Relaxed structures from a DFT study of interstitial H at the I1 stacking fault on (0001) in AlN (P63mc)

They can include metastable forms and reference structures, such as a clean host or a free molecule. Learned potentials proposed many of the starting structures, and made any amorphous part.

A guest at one site (Al132HN132, charge +1), relaxed in r2SCAN:
265
Lattice="9.3213 -5.3817 0 0 10.7633 0 -1.5536 0.8969 27.4203" pbc="T T T"
H 1.556 2.692 1.104
N 4.661 -2.689 1.875
N 7.775 -2.684 1.874
N 0.009 0.005 1.874
N 3.1 0.005 1.874
N 6.21 0.005 1.876
N 4.655 2.698 1.874
N 7.768 2.693 1.875
N -0.001 5.375 1.874
N 3.109 5.375 1.874
N 6.22 5.386 1.876
N 1.554 8.069 1.876
N 1.554 2.692 2.112
Al 7.772 -4.481 2.481
Al 6.21 -1.79 2.477
Al 1.554 0.841 2.54
Al 4.658 0.901 2.481
Al 7.764 0.902 2.477
Al -0.049 3.618 2.54
Al 3.157 3.618 2.54
Al 6.22 3.592 2.477
Al 1.554 6.276 2.481
Al 4.666 6.284 2.477
Al 0 8.966 2.477
Al 3.108 8.966 2.477
N 7.77 -4.482 4.375
N 3.108 -1.791 4.372
N 6.215 -1.793 4.372
N 1.554 0.889 4.411
N 4.659 0.9 4.375
N 7.769 0.899 4.372
N -0.008 3.594 4.411
N 3.116 3.595 4.411
N 6.214 3.589 4.372
N 1.554 6.278 4.375
N 4.66 6.28 4.372
N 0 8.972 4.372
Al 4.661 -2.689 4.975
Al 7.76 -2.692 4.993
Al 3.115 -0.004 4.993
Al 6.216 0.001 4.976
Al 1.554 2.693 4.999
Al 4.67 2.69 4.993
Al 7.768 2.693 4.975
Al -0.001 5.392 4.993
Al 3.109 5.392 4.993
Al 6.214 5.383 4.976
Al 1.554 8.075 4.976
Al -0.006 10.759 4.993
N 4.661 -2.689 6.869
N 7.765 -2.691 6.881
N 3.111 0 6.881
N 6.216 0.001 6.87
N 1.554 2.692 6.884
N 4.665 2.691 6.881
N 7.768 2.693 6.869
N 0.001 5.387 6.881
N 3.108 5.387 6.881
N 6.214 5.383 6.87
N 1.554 8.075 6.87
N -0.003 10.763 6.881
Al 3.108 -1.795 7.474
Al 6.212 -1.791 7.474
Al 1.554 0.896 7.476
Al 4.664 0.897 7.477
Al 7.766 0.9 7.474
Al -0.002 3.591 7.476
Al 3.11 3.591 7.476
Al 6.217 3.59 7.474
Al 1.554 6.284 7.477
Al 4.663 6.282 7.474
Al 7.766 6.279 7.477
Al 0 8.969 7.474
N 7.768 -4.484 9.369
N 3.108 -1.794 9.367
N 6.214 -1.791 9.367
N 1.554 0.898 9.368
N 4.662 0.898 9.369
N 7.767 0.899 9.367
N 0 3.59 9.368
N 3.109 3.59 9.368
N 6.216 3.59 9.367
N 1.554 6.281 9.369
N 4.663 6.281 9.367
N 0.001 8.97 9.367
Al 4.661 -2.689 9.963
Al 7.768 -2.689 9.961
Al 0 0.001 9.962
Al 3.108 0.001 9.962
Al 6.215 0.002 9.963
Al 1.554 2.693 9.961
Al 4.662 2.693 9.962
Al 7.768 2.692 9.963
Al 0 5.384 9.961
Al 3.108 5.384 9.962
Al 6.215 5.383 9.963
Al 1.554 8.074 9.963
N 4.661 -2.689 11.858
N 7.768 -2.689 11.857
N 0 0.001 11.858
N 3.108 0.001 11.858
N 6.215 0.002 11.859
N 1.554 2.693 11.857
N 4.661 2.693 11.858
N 7.768 2.692 11.858
N 0 5.384 11.857
N 3.108 5.384 11.858
N 6.215 5.383 11.859
N 1.554 8.074 11.859
Al 7.769 -4.483 12.448
Al 3.108 -1.792 12.449
Al 6.215 -1.792 12.449
Al 1.554 0.899 12.448
Al 4.661 0.899 12.448
Al 7.769 0.898 12.449
Al 0.001 3.59 12.448
Al 3.107 3.59 12.448
Al 6.215 3.589 12.449
Al 1.554 6.28 12.448
Al 4.661 6.281 12.449
Al 0.001 8.971 12.449
N 7.769 -4.482 14.359
N 3.108 -1.792 14.36
N 6.216 -1.792 14.36
N 1.554 0.899 14.359
N 4.661 0.899 14.36
N 7.769 0.898 14.36
N 0.001 3.59 14.359
N 3.107 3.59 14.359
N 6.215 3.589 14.36
N 1.554 6.279 14.359
N 4.662 6.281 14.361
N 0.001 8.971 14.361
Al 6.216 -3.586 14.959
Al 1.554 -0.894 14.957
Al 4.662 -0.896 14.957
Al 7.769 -0.896 14.959
Al 0.001 1.797 14.959
Al 3.107 1.796 14.958
Al 6.216 1.795 14.957
Al 1.553 4.486 14.959
Al 4.66 4.486 14.957
Al 7.768 4.488 14.957
Al 0.001 7.176 14.959
Al 3.107 7.177 14.957
N 6.217 -3.585 16.86
N 1.554 -0.893 16.857
N 4.663 -0.896 16.857
N 7.77 -0.896 16.861
N 0.001 1.798 16.86
N 3.106 1.797 16.86
N 6.217 1.795 16.857
N 1.552 4.485 16.86
N 4.659 4.485 16.857
N 7.768 4.489 16.857
N 0.001 7.175 16.86
N 3.106 7.176 16.857
Al 7.77 -4.482 17.442
Al 3.108 -1.792 17.434
Al 6.217 -1.791 17.442
Al 1.552 0.9 17.442
Al 4.661 0.899 17.434
Al 7.768 0.896 17.442
Al 0.001 3.589 17.446
Al 3.106 3.591 17.442
Al 6.215 3.59 17.434
Al 1.554 6.278 17.442
Al 4.661 6.28 17.434
Al 0.001 8.971 17.434
N 7.773 -4.481 19.349
N 3.108 -1.792 19.334
N 6.219 -1.789 19.349
N 1.55 0.901 19.349
N 4.661 0.899 19.334
N 7.768 0.894 19.349
N 3.104 3.592 19.349
N 6.215 3.59 19.334
N 1.555 6.276 19.349
N 4.662 6.281 19.334
N 0.001 8.971 19.334
N 0.001 3.59 19.356
Al 6.212 -3.588 19.915
Al 4.658 -0.893 19.915
Al 7.771 -0.897 19.936
Al 0.001 1.798 19.936
Al 3.11 1.794 19.915
Al 6.211 1.797 19.915
Al 1.552 4.485 19.936
Al 4.665 4.489 19.915
Al 7.769 4.482 19.915
Al 0.001 7.18 19.915
Al 3.111 7.179 19.915
Al 1.554 9.864 19.915
N 4.656 -0.892 21.815
N 3.113 1.792 21.816
N 6.21 1.798 21.815
N 4.666 4.49 21.815
N 7.769 4.481 21.815
N 0.001 7.184 21.816
N 3.113 7.18 21.815
N 6.209 7.174 21.816
N 1.554 9.863 21.815
N 7.774 -0.899 21.862
N 0.001 1.803 21.862
N 1.548 4.483 21.862
Al 3.108 -1.792 22.402
Al 6.195 -1.801 22.389
Al 1.571 0.886 22.389
Al 4.665 0.897 22.405
Al 7.766 0.92 22.389
Al 0.001 3.59 22.439
Al 3.127 3.581 22.389
Al 6.215 3.59 22.402
Al 1.556 6.301 22.389
Al 4.658 6.278 22.405
Al 7.751 6.268 22.389
Al 0.001 8.975 22.405
N 3.108 -1.792 24.306
N 6.183 -1.803 24.286
N 1.58 0.877 24.286
N 4.666 0.896 24.309
N 7.762 0.932 24.286
N 3.139 3.579 24.286
N 6.215 3.59 24.306
N 1.56 6.313 24.286
N 4.656 6.278 24.309
N 7.743 6.259 24.286
N 0.001 8.977 24.309
N 0.001 3.59 24.463
Al 7.664 -0.835 24.82
Al 0.001 1.675 24.82
Al 1.658 4.547 24.82
Al 4.645 -0.894 24.903
Al 3.117 1.79 24.897
Al 6.205 1.809 24.903
Al 4.678 4.488 24.903
Al 7.762 4.472 24.903
Al 0.001 7.188 24.897
Al 3.117 7.191 24.903
Al 6.206 7.172 24.897
Al 1.561 9.853 24.903
Al 0 3.59 26.565
N 7.739 -0.878 26.734
N 0.001 1.762 26.734
N 1.583 4.503 26.734
N 6.219 -3.583 26.797
N 1.554 -0.894 26.802
N 4.662 -0.896 26.802
N 3.103 1.798 26.797
N 6.216 1.795 26.802
N 4.66 4.486 26.802
N 7.768 4.488 26.802
N 0.001 7.172 26.797
N 3.107 7.177 26.802
Al 7.767 -4.482 27.397
Al 3.108 -1.792 27.401
Al 6.215 -1.794 27.397
Al 1.555 0.9 27.397
Al 4.66 0.899 27.399
Al 3.107 3.588 27.397
Al 6.215 3.59 27.401
Al -1.551 6.281 27.397
Al 1.552 6.281 27.397
Al 4.663 6.281 27.399
Al 0.001 8.97 27.399

A guest at one site (Al132HN132, charge +1), relaxed in r2SCAN:
265
Lattice="9.3213 -5.3817 0 0 10.7633 0 -1.5536 0.8969 27.4203" pbc="T T T"
N 7.768 -2.694 1.888
N 3.107 -0.003 1.889
N 6.214 -0.003 1.886
N 1.553 2.687 1.89
N 4.66 2.688 1.888
N 7.768 2.687 1.887
N 0 5.378 1.889
N 3.107 5.378 1.889
N 6.214 5.378 1.886
N 1.553 8.069 1.887
N 4.661 8.069 1.887
N 0 10.76 1.889
Al 6.214 -1.797 2.47
Al 1.553 0.893 2.473
Al 4.661 0.893 2.47
Al 7.767 0.893 2.471
Al 0 3.584 2.474
Al 3.107 3.584 2.474
Al 6.215 3.584 2.47
Al 1.553 6.275 2.471
Al 4.661 6.275 2.471
Al 7.767 6.275 2.47
Al 0 8.965 2.47
Al 3.107 8.965 2.47
N 6.213 -1.799 4.373
N 1.553 0.892 4.38
N 4.662 0.891 4.373
N 7.767 0.892 4.374
N 0 3.582 4.38
N 3.106 3.582 4.38
N 6.215 3.583 4.373
N 1.553 6.274 4.375
N 4.661 6.274 4.374
N 7.766 6.273 4.373
N 0 8.963 4.373
N 3.107 8.963 4.373
Al 7.764 -2.697 4.953
Al 3.111 -0.008 4.951
Al 6.215 -0.006 4.955
Al 1.553 2.685 4.958
Al 4.664 2.684 4.953
Al 7.767 2.685 4.955
Al -0.001 5.379 4.954
Al 3.107 5.379 4.954
Al 6.213 5.376 4.955
Al 1.553 8.067 4.956
Al 4.661 8.067 4.955
Al -0.004 10.755 4.951
N 7.763 -2.699 6.858
N 3.112 -0.011 6.856
N 6.215 -0.007 6.86
N 1.553 2.682 6.876
N 4.665 2.683 6.858
N 7.767 2.684 6.86
N -0.001 5.378 6.861
N 3.108 5.378 6.861
N 6.213 5.375 6.86
N 1.553 8.066 6.862
N 4.661 8.066 6.86
N -0.005 10.752 6.856
Al 6.211 -1.8 7.441
Al 1.553 0.871 7.414
Al 4.663 0.89 7.438
Al 7.765 0.892 7.44
Al -0.012 3.586 7.424
Al 3.119 3.586 7.424
Al 6.217 3.582 7.441
Al 1.553 6.273 7.442
Al 4.663 6.274 7.44
Al 7.765 6.272 7.438
Al -0.002 8.96 7.44
Al 3.108 8.96 7.44
N 6.213 -1.799 9.347
N 1.553 0.863 9.329
N 4.661 0.892 9.346
N 7.766 0.891 9.348
N -0.003 3.578 9.339
N 3.11 3.578 9.339
N 6.215 3.582 9.347
N 4.662 6.272 9.348
N 7.767 6.273 9.346
N 0 8.961 9.347
N 3.107 8.961 9.347
N 1.553 6.268 9.352
Al 1.553 2.648 9.767
Al 7.759 -2.699 9.928
Al 3.116 -0.013 9.922
Al 6.214 -0.007 9.932
Al 4.669 2.682 9.928
Al 7.769 2.685 9.93
Al -0.007 5.379 9.922
Al 3.114 5.379 9.922
Al 6.214 5.375 9.932
Al 1.553 8.067 9.931
Al 4.659 8.067 9.93
Al -0.009 10.751 9.922
H 1.554 3.772 11.476
N 7.741 -2.701 11.837
N 0.007 0.025 11.829
N 3.1 0.025 11.829
N 6.217 -0.004 11.836
N 4.687 2.681 11.837
N 7.781 2.692 11.834
N 1.553 2.791 11.798
N 0.005 5.36 11.838
N 3.102 5.36 11.838
N 6.211 5.378 11.836
N 1.553 8.073 11.835
N 4.647 8.074 11.834
Al 3.101 -1.788 12.43
Al 6.189 -1.793 12.436
Al 1.553 0.875 12.433
Al 4.673 0.89 12.437
Al 7.765 0.903 12.432
Al 6.239 3.589 12.436
Al 1.553 6.287 12.441
Al 4.663 6.285 12.432
Al 7.756 6.272 12.437
Al 0.006 8.975 12.43
Al -0.132 3.61 12.506
Al 3.239 3.61 12.506
N 7.767 -4.48 14.341
N 3.104 -1.782 14.336
N 6.212 -1.789 14.342
N 1.553 0.927 14.316
N 4.661 0.901 14.341
N 7.769 0.902 14.339
N 6.217 3.593 14.342
N 1.553 6.283 14.341
N 4.659 6.284 14.339
N 0.002 8.981 14.336
N -0.011 3.592 14.363
N 3.117 3.592 14.363
Al 1.553 -0.886 14.95
Al 6.212 -3.582 14.958
Al 4.659 -0.892 14.958
Al 7.751 -0.883 14.975
Al -0.009 1.794 14.967
Al 3.116 1.794 14.967
Al 6.216 1.8 14.958
Al 1.553 4.496 14.964
Al 4.677 4.499 14.975
Al 7.769 4.489 14.958
Al 0 7.185 14.955
Al 3.107 7.185 14.955
N 6.214 -3.582 16.848
N 1.553 -0.885 16.839
N 4.66 -0.892 16.848
N 6.214 1.799 16.848
N 1.553 4.489 16.849
N 7.768 4.49 16.848
N 0 7.183 16.845
N 3.107 7.183 16.845
N 7.765 -0.89 16.856
N 0.001 1.797 16.85
N 3.106 1.797 16.85
N 4.663 4.491 16.856
Al 3.106 -1.787 17.449
Al 0.001 8.977 17.449
Al 7.766 -4.481 17.453
Al 6.211 -1.79 17.455
Al 1.553 0.902 17.458
Al 4.662 0.901 17.454
Al 7.768 0.906 17.455
Al -0.001 3.593 17.455
Al 3.108 3.593 17.455
Al 6.217 3.592 17.455
Al 1.553 6.286 17.451
Al 4.66 6.287 17.455
N 7.767 -4.481 19.344
N 3.106 -1.789 19.34
N 6.213 -1.79 19.345
N 1.553 0.901 19.345
N 4.661 0.901 19.344
N 7.768 0.902 19.344
N 0 3.591 19.344
N 3.107 3.591 19.344
N 6.215 3.591 19.345
N 1.553 6.283 19.342
N 4.66 6.284 19.344
N 0.001 8.974 19.34
Al 6.214 -3.584 19.945
Al 1.553 -0.893 19.945
Al 4.659 -0.893 19.944
Al 7.767 -0.893 19.944
Al -0.001 1.798 19.945
Al 3.108 1.798 19.945
Al 6.214 1.798 19.945
Al 1.553 4.489 19.944
Al 4.661 4.489 19.944
Al 7.769 4.488 19.944
Al 0.001 7.18 19.943
Al 3.106 7.18 19.943
N 6.214 -3.586 21.838
N 1.553 -0.895 21.837
N 4.66 -0.895 21.837
N 7.768 -0.895 21.837
N 0 1.796 21.838
N 3.107 1.796 21.838
N 6.214 1.796 21.838
N 1.553 4.487 21.837
N 4.661 4.487 21.837
N 7.768 4.487 21.837
N 0 7.178 21.836
N 3.107 7.178 21.836
Al 7.768 -4.483 22.434
Al 3.107 -1.792 22.434
Al 6.214 -1.792 22.433
Al 1.553 0.899 22.434
Al 4.661 0.899 22.434
Al 7.768 0.899 22.433
Al 0 3.59 22.434
Al 3.107 3.59 22.434
Al 6.214 3.59 22.433
Al 1.553 6.281 22.433
Al 4.66 6.281 22.433
Al 0 8.971 22.434
N 7.768 -4.484 24.329
N 3.107 -1.794 24.329
N 6.214 -1.793 24.329
N 1.553 0.897 24.329
N 4.66 0.897 24.329
N 7.768 0.897 24.329
N 0 3.588 24.329
N 3.107 3.588 24.329
N 6.214 3.588 24.329
N 1.553 6.279 24.329
N 4.66 6.279 24.329
N 0 8.97 24.329
Al 6.214 -3.588 24.921
Al 1.553 -0.897 24.921
Al 4.661 -0.897 24.921
Al 7.768 -0.897 24.921
Al 0 1.794 24.922
Al 3.107 1.794 24.921
Al 6.214 1.794 24.921
Al 1.553 4.485 24.921
Al 4.66 4.485 24.921
Al 7.768 4.485 24.921
Al 0 7.175 24.921
Al 3.107 7.176 24.921
N 4.661 -0.899 26.819
N 7.768 -0.899 26.82
N 0 1.793 26.82
N 3.107 1.792 26.82
N 6.214 1.792 26.819
N 1.553 4.483 26.82
N 4.66 4.483 26.819
N 7.768 4.483 26.819
N 0 7.174 26.82
N 3.107 7.174 26.819
N 6.214 7.174 26.82
N 1.553 9.865 26.819
Al 6.214 -1.795 27.408
Al 1.553 0.895 27.408
Al 4.661 0.895 27.406
Al 0 3.586 27.408
Al 3.107 3.586 27.407
Al 6.214 3.586 27.406
Al -1.554 6.277 27.408
Al 1.553 6.277 27.408
Al 4.66 6.277 27.406
Al 0 8.967 27.407
Al 3.107 8.968 27.407
Al -1.553 11.659 27.408

A guest at one site (Al132HN132, charge +1), relaxed in r2SCAN:
265
Lattice="9.3213 -5.3817 0 0 10.7633 0 -1.5536 0.8969 27.4203" pbc="T T T"
N 4.661 -2.691 1.89
N 7.769 -2.691 1.89
N 0.001 0.001 1.89
N 3.107 0.001 1.89
N 6.214 0 1.89
N 1.554 2.691 1.891
N 4.66 2.691 1.89
N 7.768 2.691 1.89
N 0.001 5.381 1.89
N 3.107 5.381 1.89
N 6.215 5.382 1.89
N 1.554 8.072 1.89
Al 7.769 -4.484 2.475
Al 3.107 -1.793 2.474
Al 6.215 -1.794 2.474
Al 1.554 0.898 2.477
Al 4.66 0.897 2.475
Al 7.769 0.897 2.474
Al 0.001 3.587 2.477
Al 3.107 3.587 2.477
Al 6.214 3.588 2.474
Al 1.554 6.278 2.475
Al 4.66 6.278 2.474
Al 0 8.97 2.474
N 7.769 -4.484 4.38
N 3.107 -1.792 4.378
N 6.216 -1.795 4.378
N 1.554 0.899 4.383
N 4.66 0.898 4.38
N 7.769 0.896 4.378
N 0.002 3.587 4.383
N 3.106 3.587 4.383
N 6.213 3.587 4.378
N 1.554 6.277 4.38
N 4.66 6.278 4.378
N 0 8.971 4.378
Al 4.661 -2.691 4.956
Al 7.769 -2.69 4.961
Al 0.001 0 4.961
Al 3.107 0 4.961
Al 6.215 0 4.957
Al 1.554 2.691 4.966
Al 4.66 2.691 4.961
Al 7.768 2.691 4.956
Al 0 5.381 4.961
Al 3.107 5.381 4.961
Al 6.214 5.382 4.957
Al 1.554 8.073 4.957
N 4.661 -2.691 6.86
N 7.77 -2.689 6.87
N 0.003 0.001 6.87
N 3.105 0.001 6.87
N 6.214 0.001 6.86
N 1.554 2.691 6.883
N 4.659 2.693 6.87
N 7.768 2.691 6.86
N 0 5.379 6.87
N 3.108 5.379 6.87
N 6.215 5.382 6.86
N 1.554 8.071 6.86
Al 6.212 -1.792 7.44
Al 1.554 0.894 7.45
Al 4.663 0.896 7.442
Al 7.765 0.898 7.44
Al -0.002 3.589 7.45
Al 3.11 3.589 7.45
Al 6.217 3.59 7.44
Al 1.554 6.281 7.442
Al 4.664 6.28 7.44
Al 7.766 6.278 7.442
Al 0 8.966 7.44
Al 3.107 8.966 7.44
N 6.213 -1.792 9.344
N 4.663 0.896 9.347
N 7.766 0.897 9.344
N 6.216 3.589 9.344
N 1.554 6.281 9.347
N 4.663 6.279 9.344
N 7.766 6.277 9.347
N 0.001 8.967 9.344
N 3.107 8.967 9.344
N 1.554 0.903 9.38
N 0.005 3.585 9.38
N 3.102 3.585 9.38
Al 4.661 -2.691 9.927
Al 7.753 -2.697 9.925
Al 3.121 -0.01 9.925
Al 6.217 -0.001 9.931
Al 1.554 2.691 9.891
Al 4.676 2.685 9.925
Al 7.768 2.691 9.927
Al -0.002 5.398 9.925
Al 3.11 5.398 9.925
Al 6.212 5.38 9.931
Al 1.554 8.075 9.931
Al -0.013 10.753 9.925
N 4.661 -2.691 11.829
N 7.745 -2.697 11.827
N 3.124 -0.017 11.827
N 6.217 -0.002 11.834
N 4.684 2.685 11.827
N 7.768 2.691 11.829
N -0.006 5.404 11.827
N 3.113 5.404 11.827
N 6.212 5.38 11.834
N 1.554 8.076 11.834
N -0.016 10.747 11.827
N 1.554 2.691 11.944
Al 6.196 -1.791 12.431
Al 1.554 0.757 12.419
Al 4.67 0.891 12.432
Al 7.756 0.912 12.431
Al 6.233 3.591 12.431
Al -0.121 3.658 12.419
Al 3.229 3.658 12.419
Al 1.554 6.289 12.433
Al 4.673 6.293 12.431
Al 7.759 6.273 12.433
Al -0.007 8.951 12.431
Al 3.114 8.951 12.431
H 1.554 2.691 12.98
N 3.108 -1.792 14.336
N 6.215 -1.795 14.336
N 1.554 0.901 14.313
N 4.664 0.895 14.335
N 7.769 0.897 14.336
N 0.004 3.585 14.313
N 3.103 3.585 14.313
N 6.213 3.587 14.336
N 1.554 6.282 14.335
N 4.659 6.278 14.336
N 7.765 6.277 14.335
N 0 8.971 14.336
Al 4.662 -0.899 14.954
Al 7.762 -0.894 14.956
Al -0.012 1.787 14.953
Al 3.12 1.787 14.953
Al 6.217 1.793 14.954
Al 1.554 4.499 14.953
Al 4.667 4.488 14.956
Al 7.767 4.483 14.954
Al -0.001 7.178 14.954
Al 3.108 7.178 14.954
Al 6.212 7.175 14.954
Al 1.554 9.86 14.956
N 6.214 -3.589 16.843
N 1.554 -0.894 16.841
N 4.661 -0.897 16.843
N 7.771 -0.899 16.841
N 0.001 1.794 16.837
N 3.106 1.794 16.837
N 6.215 1.793 16.843
N 1.554 4.483 16.837
N 4.658 4.483 16.841
N 7.767 4.485 16.843
N 0.001 7.176 16.843
N 3.107 7.176 16.843
Al 3.108 -1.794 17.447
Al 6.214 -1.795 17.447
Al 1.554 0.898 17.448
Al 4.662 0.896 17.447
Al 7.769 0.897 17.447
Al 0.001 3.587 17.448
Al 3.107 3.587 17.448
Al 6.214 3.587 17.447
Al 1.554 6.28 17.447
Al 4.66 6.279 17.447
Al 7.767 6.278 17.447
Al 0 8.97 17.447
N 7.769 -4.484 19.338
N 3.107 -1.794 19.338
N 6.215 -1.794 19.338
N 1.554 0.898 19.338
N 4.66 0.897 19.338
N 7.768 0.896 19.338
N 0.001 3.587 19.338
N 3.107 3.587 19.338
N 6.214 3.588 19.338
N 1.554 6.277 19.338
N 4.661 6.278 19.338
N 0.001 8.97 19.338
Al 6.215 -3.588 19.94
Al 1.554 -0.897 19.94
Al 4.661 -0.897 19.94
Al 7.768 -0.897 19.94
Al 0 1.794 19.941
Al 3.107 1.794 19.941
Al 6.214 1.794 19.94
Al 1.554 4.485 19.941
Al 4.661 4.485 19.94
Al 7.768 4.485 19.94
Al 0 7.175 19.94
Al 3.107 7.175 19.94
N 6.214 -3.588 21.833
N 1.554 -0.897 21.834
N 4.661 -0.897 21.833
N 7.768 -0.897 21.833
N 0 1.794 21.834
N 3.107 1.794 21.834
N 6.214 1.794 21.833
N 1.554 4.485 21.834
N 4.661 4.484 21.834
N 7.768 4.485 21.833
N 0 7.175 21.833
N 3.107 7.176 21.833
Al 7.768 -4.485 22.431
Al 3.107 -1.794 22.431
Al 6.214 -1.794 22.431
Al 1.554 0.897 22.432
Al 4.661 0.897 22.431
Al 7.768 0.897 22.431
Al 0 3.588 22.432
Al 3.107 3.588 22.432
Al 6.214 3.588 22.431
Al 1.554 6.279 22.431
Al 4.661 6.279 22.431
Al 0 8.969 22.431
N 7.768 -4.485 24.327
N 3.107 -1.794 24.327
N 6.214 -1.794 24.327
N 1.554 0.897 24.328
N 4.661 0.897 24.328
N 7.768 0.897 24.327
N 0 3.588 24.328
N 3.107 3.588 24.328
N 6.214 3.588 24.327
N 1.554 6.279 24.327
N 4.661 6.279 24.327
N 0 8.969 24.327
Al 6.214 -3.588 24.921
Al 1.554 -0.897 24.921
Al 4.661 -0.897 24.921
Al 7.768 -0.897 24.921
Al 0 1.794 24.921
Al 3.107 1.794 24.921
Al 6.214 1.794 24.921
Al 1.554 4.485 24.921
Al 4.661 4.485 24.921
Al 7.768 4.485 24.921
Al 0 7.175 24.921
Al 3.107 7.175 24.921
N 6.215 -3.588 26.82
N 1.554 -0.897 26.82
N 4.661 -0.897 26.82
N 7.768 -0.897 26.82
N 0 1.794 26.82
N 3.107 1.794 26.82
N 6.215 1.794 26.82
N 1.554 4.485 26.82
N 4.661 4.485 26.82
N 7.768 4.485 26.82
N 0 7.175 26.82
N 3.107 7.175 26.82
Al 3.107 -1.794 27.409
Al 6.215 -1.794 27.409
Al -1.553 0.897 27.409
Al 1.554 0.897 27.409
Al 4.661 0.897 27.409
Al 0 3.588 27.409
Al 3.107 3.588 27.409
Al 6.214 3.588 27.409
Al -1.553 6.278 27.409
Al 1.554 6.278 27.409
Al 4.661 6.279 27.409
Al 0 8.969 27.409
